Relaxed surfaces of NiSb2Pr2 (I-42d)

Miller indices refer to the conventional cell with roughly a = 6.4 Å, c = 12.9 Å. A slab's termination, or an adsorbate's site, needn't be the most stable one. Unless it was free, the lattice is the bulk crystal's, which may come from another functional.

A (001) slab (8 Ni, 16 Pr and 16 Sb atoms), relaxed in r2SCAN+rVV10:
40
Lattice="9.1586 0 0 0 9.1586 0 0 0 28.4055" pbc="T T F"
Ni 6.869 6.869 8.383
Sb 9.157 6.726 9.329
Sb 4.58 7.012 9.329
Sb 4.515 2.146 9.371
Sb 0.064 2.433 9.371
Pr 2.399 4.591 9.43
Pr 2.181 9.147 9.43
Pr 6.986 0.141 9.484
Pr 6.752 4.439 9.484
Ni 0.025 4.601 11.012
Ni 4.554 9.137 11.012
Sb 6.703 0.134 12.621
Pr 0.138 2.136 12.591
Pr 4.441 2.443 12.591
Sb 7.035 4.446 12.621
Sb 2.14 4.722 12.6
Pr 4.712 6.713 12.581
Pr 9.026 7.025 12.581
Sb 2.44 9.016 12.6
Ni 6.869 2.29 14.203
Ni 2.29 6.869 14.203
Pr 2.446 0.133 15.824
Sb 9.025 2.124 15.785
Sb 4.713 2.456 15.785
Pr 2.134 4.446 15.824
Pr 7.022 4.718 15.814
Sb 4.437 6.719 15.805
Sb 0.142 7.019 15.805
Pr 6.716 9.02 15.814
Ni 4.557 4.604 17.393
Ni 0.022 9.134 17.393
Pr 4.72 2.173 18.921
Pr 9.018 2.406 18.921
Sb 6.725 4.644 19.035
Pr 0.012 6.76 18.976
Pr 4.568 6.978 18.976
Sb 7.013 9.094 19.035
Sb 2.147 0.001 19.077
Sb 2.432 4.578 19.077
Ni 2.29 2.29 20.023

A (001) slab (4 Ni, 8 Pr and 8 Sb atoms), relaxed in r2SCAN+rVV10 with the first 10 atoms held:
20
Lattice="6.4761 0 0 0 6.4761 0 0 0 26.7998" pbc="T T F"
Ni 3.238 3.238 10.991
Sb 1.843 1.619 12.597
Pr 5.07 1.619 12.597
Pr 1.406 4.857 12.597
Sb 4.633 4.857 12.597
Ni 3.238 0 14.203
Sb 4.857 1.395 15.808
Pr 1.619 1.832 15.808
Pr 4.857 4.644 15.808
Sb 1.619 5.081 15.808
Ni 0 3.238 8.302
Sb 4.77 1.756 9.322
Sb 1.707 4.72 9.322
Pr 1.603 1.443 9.461
Pr 4.873 5.033 9.461
Ni 0 0 17.381
Sb 1.514 1.554 19.027
Pr 4.767 1.658 18.963
Pr 1.709 4.818 18.963
Sb 4.962 4.922 19.027

A (100) slab (8 Ni, 16 Pr and 16 Sb atoms), relaxed in r2SCAN+rVV10:
40
Lattice="6.4761 0 0 0 12.8455 0 0 0 28.5123" pbc="T T F"
Ni 3.275 3.182 8.33
Sb 1.591 1.554 9.082
Pr 4.834 8.058 9.26
Sb 4.713 4.889 9.383
Sb 5 11.202 9.418
Pr 1.436 4.819 9.508
Pr 1.743 11.241 9.463
Sb 1.606 8.033 9.565
Pr 4.914 1.551 9.654
Ni 3.244 6.443 11.034
Ni 6.475 9.609 11.046
Pr 1.637 1.61 12.411
Sb 4.858 8.02 12.439
Pr 5.08 4.815 12.636
Sb 1.385 11.244 12.635
Pr 4.625 11.228 12.636
Sb 1.857 4.822 12.656
Pr 1.619 8.035 12.838
Sb 4.862 1.603 12.86
Ni 0.008 0.007 14.248
Ni 3.246 3.205 14.265
Sb 1.624 1.609 15.653
Pr 4.857 8.022 15.674
Pr 1.386 4.829 15.876
Sb 4.623 4.813 15.878
Pr 1.842 11.242 15.876
Sb 5.095 11.235 15.856
Pr 4.875 1.601 16.101
Sb 1.62 8.037 16.073
Ni 3.236 6.448 17.466
Ni 0.006 9.614 17.478
Pr 1.676 1.661 18.858
Sb 4.844 8.024 18.947
Pr 4.981 4.816 19.049
Pr 4.674 11.238 19.004
Sb 1.762 4.855 19.094
Sb 1.475 11.167 19.129
Pr 1.596 7.999 19.253
Sb 4.829 1.657 19.43
Ni 0.037 0.029 20.182

A (101) slab (6 Ni, 12 Pr and 12 Sb atoms), relaxed in r2SCAN+rVV10 with the first 13 atoms held:
30
Lattice="6.4761 0 0 -3.2381 7.1928 0 0 0 31.6525" pbc="T T F"
Pr 1.619 4.887 12.307
Pr 1.406 0.657 13.563
Sb 4.633 0.657 13.563
Pr -1.619 3.62 14.819
Sb 1.619 3.424 15.209
Ni 3.238 1.362 15.731
Sb -1.395 6.392 16.454
Pr 1.832 6.392 16.454
Ni 0 4.23 17.177
Sb 4.857 2.168 17.7
Pr 1.619 1.971 18.09
Pr -1.832 4.934 19.346
Sb 1.395 4.934 19.346
Sb 4.663 3.574 7.776
Pr 1.489 3.657 7.933
Pr -1.593 6.439 9.087
Sb 1.657 6.354 9.393
Ni 3.23 4.277 9.997
Sb 1.861 2.086 10.647
Pr 5.099 2.103 10.615
Ni 0.013 7.129 11.371
Sb -1.607 5.074 11.944
Pr 4.839 0.7 20.595
Sb 1.648 0.557 20.98
Ni -0.045 5.654 21.515
Pr 1.807 3.56 22.197
Sb -1.401 3.482 22.355
Ni -0.115 1.248 22.703
Sb 1.558 6.479 23.575
Pr -1.679 6.241 23.72

A (105) slab (20 Ni, 40 Pr and 40 Sb atoms), relaxed in r2SCAN+rVV10:
100
Lattice="6.4761 0 0 0 34.8356 0 0 0 27.5003" pbc="T T F"
Sb 4.982 8.817 7.785
Pr 1.677 8.609 8.015
Sb 4.9 33.639 8.252
Sb 1.556 16.042 8.371
Pr 1.618 33.256 8.527
Pr 4.755 15.645 8.674
Sb 4.619 22.882 8.861
Sb 1.599 5.669 9.014
Pr 4.854 5.795 9.019
Ni 6.336 10.692 9.024
Pr 1.442 22.8 8.961
Ni 3.258 28.512 9.111
Ni 6.411 0.555 9.513
Sb 1.549 30.261 9.47
Pr 4.873 30.634 9.5
Ni 3.05 17.785 9.604
Sb 4.781 12.711 9.722
Pr 1.55 13.103 9.715
Sb 5.131 2.744 9.988
Sb 1.75 19.95 10.041
Pr 1.871 2.72 10.171
Pr 4.966 20 10.168
Sb 5.016 27.467 10.491
Sb 1.616 10.083 10.79
Pr 1.679 27.199 10.786
Pr 4.82 9.665 10.941
Ni 3.146 22.058 11.003
Ni 0.075 4.763 11.08
Sb 1.478 34.542 11.382
Pr 4.687 34.511 11.371
Pr 1.34 16.972 11.507
Sb 4.601 17.015 11.501
Pr 4.871 24.423 11.627
Ni 0.042 29.443 11.563
Ni 3.199 11.957 11.799
Pr 1.7 7.032 11.931
Sb 1.628 24.053 11.865
Sb 4.946 6.639 12.081
Pr 1.878 31.5 12.497
Sb 5.128 31.494 12.528
Pr 5.035 14.022 12.711
Sb 1.806 14.019 12.754
Sb 4.81 21.431 12.993
Sb 1.696 4.006 13.059
Pr 1.547 21.015 13.142
Pr 4.926 3.604 13.164
Ni 0.085 33.58 13.444
Ni 3.221 16.099 13.631
Pr 4.658 28.446 13.594
Sb 1.415 28.476 13.641
Pr 1.42 11.027 13.907
Sb 4.653 10.998 13.86
Ni 6.459 23.374 13.869
Ni 3.323 5.893 14.057
Pr 1.688 1.034 14.336
Sb 4.934 0.632 14.442
Pr 4.785 18.459 14.358
Sb 1.572 18.042 14.508
Sb 5.044 25.454 14.746
Pr 1.797 25.451 14.789
Sb 1.89 7.98 14.972
Pr 5.116 7.973 15.003
Sb 1.708 32.835 15.419
Sb 4.866 15.421 15.636
Pr 4.938 32.441 15.57
Ni 6.437 27.516 15.701
Ni 3.28 10.03 15.937
Pr 1.633 15.051 15.873
Sb 1.363 22.459 16
Pr 4.578 22.502 15.994
Sb 4.716 4.932 16.118
Pr 1.449 4.963 16.129
Ni 3.313 34.71 16.42
Ni 6.385 17.415 16.497
Pr 1.581 29.808 16.559
Pr 4.917 12.274 16.714
Sb 4.854 29.39 16.71
Sb 1.778 12.007 17.01
Pr 5.109 1.918 17.33
Pr 1.728 19.474 17.333
Sb 1.892 1.894 17.512
Sb 4.988 19.524 17.459
Pr 4.788 26.371 17.786
Sb 1.543 26.762 17.779
Ni 6.289 21.689 17.896
Ni 3.173 4.083 17.987
Pr 1.635 8.84 18
Sb 4.787 9.213 18.031
Ni 0.02 10.961 18.389
Pr 4.681 16.673 18.539
Ni 3.098 28.781 18.476
Pr 1.616 33.679 18.481
Sb 4.837 33.805 18.486
Sb 1.381 16.591 18.639
Pr 1.517 23.828 18.826
Pr 4.856 6.218 18.973
Sb 4.794 23.432 19.129
Sb 1.662 5.834 19.248
Pr 4.915 30.864 19.486
Sb 1.744 30.656 19.715
